Relaxed structures: I41/a SrMoO4(001) on F-43m SiGe(110)

3 cells of SrMoO4(001) on 4 of SiGe(110), with [110] along [1-10]; the film is strained by +2.6% and −3.3% in the plane and +0.7% along its normal. The learned potential PET-MAD placed the film on the substrate, for up to three pairs of terminations. DFT then relaxed up to 6 Å on each side of the interface, with the rest of the substrate held and the rest of the film rigid, and the same atoms of each slab alone.

The strained slab of I41/a SrMoO4(001) alone (21 Mo, 84 O and 21 Sr atoms), relaxed in r2SCAN+rVV10:
126
Lattice="-7.8213 0 0 -3.9106 -11.061 0 0 0 33.6" pbc="T T F"
O -5.639 -8.657 6.91
O -10.62 -8.114 6.909
O -9.552 -4.968 6.911
O -6.712 -4.425 6.91
O -5.635 -1.286 6.91
O -2.795 -0.743 6.911
Sr -8.13 -8.388 7.839
Sr -4.221 -4.7 7.84
Sr -8.128 -1.015 7.839
Mo -4.218 -8.387 7.899
Mo -8.131 -4.699 7.9
Mo -4.215 -1.014 7.9
O -8.464 -10.589 8.845
O -3.88 -9.875 8.843
O -4.555 -6.901 8.846
O -7.791 -6.188 8.842
O -8.466 -3.214 8.849
O -3.88 -2.501 8.846
O -6.523 -8.809 9.804
O -9.734 -7.968 9.804
O -2.613 -5.122 9.804
O -5.823 -4.281 9.804
O -6.523 -1.435 9.805
O -1.912 -0.594 9.803
Sr -10.082 -10.232 10.814
Mo -6.172 -10.232 10.804
Mo -10.083 -6.545 10.804
Sr -6.172 -6.545 10.814
Mo -6.172 -2.858 10.805
Sr -2.261 -2.858 10.815
O -7.611 -10.594 11.775
O -4.73 -9.868 11.772
O -3.7 -6.907 11.775
O -8.641 -6.18 11.771
O -7.611 -3.219 11.776
O -4.731 -2.494 11.773
O -9.563 -8.75 12.818
O -6.686 -8.023 12.823
O -5.652 -5.063 12.818
O -2.776 -4.336 12.823
O -1.742 -1.376 12.818
O -6.686 -0.649 12.823
Mo -8.126 -8.39 13.795
Sr -4.216 -8.39 13.793
Sr -8.126 -4.704 13.793
Mo -4.215 -4.703 13.795
Mo -8.126 -1.016 13.795
Sr -4.216 -1.017 13.793
O -4.601 -10.668 14.801
O -7.747 -9.799 14.801
O -8.512 -6.981 14.801
O -3.836 -6.112 14.801
O -4.601 -3.295 14.801
O -7.747 -2.425 14.801
O -10.468 -8.826 15.791
O -5.79 -7.956 15.79
O -6.557 -5.139 15.791
O -1.88 -4.269 15.79
O -2.647 -1.452 15.791
O -5.79 -0.582 15.79
Mo -10.082 -10.234 16.796
Sr -6.17 -10.235 16.799
Sr -10.08 -6.548 16.799
Mo -6.171 -6.547 16.796
Sr -6.17 -2.861 16.799
Mo -2.26 -2.86 16.796
O -11.518 -10.595 17.775
O -8.642 -9.868 17.768
O -7.607 -6.908 17.775
O -4.731 -6.181 17.768
O -3.696 -3.221 17.775
O -8.642 -2.494 17.768
O -5.652 -8.75 18.806
O -10.597 -8.023 18.812
O -9.563 -5.063 18.806
O -6.686 -4.336 18.812
O -5.652 -1.376 18.806
O -2.776 -0.649 18.812
Sr -8.126 -8.39 19.782
Mo -4.215 -8.39 19.784
Mo -8.126 -4.703 19.784
Sr -4.216 -4.704 19.782
Sr -8.126 -1.017 19.782
Mo -4.215 -1.016 19.784
O -8.512 -10.668 20.79
O -3.836 -9.799 20.79
O -4.601 -6.981 20.79
O -7.747 -6.112 20.79
O -8.512 -3.295 20.79
O -3.836 -2.425 20.79
O -6.532 -8.836 21.784
O -9.726 -7.946 21.784
O -2.622 -5.149 21.784
O -5.815 -4.259 21.784
O -6.532 -1.462 21.784
O -1.905 -0.572 21.784
Sr -10.083 -10.235 22.791
Mo -6.173 -10.234 22.803
Mo -10.083 -6.547 22.803
Sr -6.173 -6.548 22.791
Mo -6.173 -2.86 22.803
Sr -2.262 -2.861 22.791
O -7.655 -10.567 23.735
O -4.689 -9.894 23.731
O -3.744 -6.88 23.735
O -8.6 -6.207 23.731
O -7.655 -3.193 23.735
O -4.689 -2.52 23.731
O -9.656 -8.687 24.789
O -6.598 -8.084 24.799
O -5.745 -5 24.789
O -2.688 -4.397 24.799
O -1.835 -1.312 24.789
O -6.598 -0.71 24.799
Mo -8.13 -8.388 25.697
Sr -4.218 -8.389 25.695
Sr -8.129 -4.702 25.695
Mo -4.219 -4.701 25.697
Mo -8.13 -1.014 25.697
Sr -4.218 -1.015 25.695
O -4.465 -10.666 26.704
O -7.888 -9.798 26.703
O -8.376 -6.979 26.704
O -3.977 -6.111 26.703
O -4.465 -3.292 26.704
O -7.888 -2.424 26.703
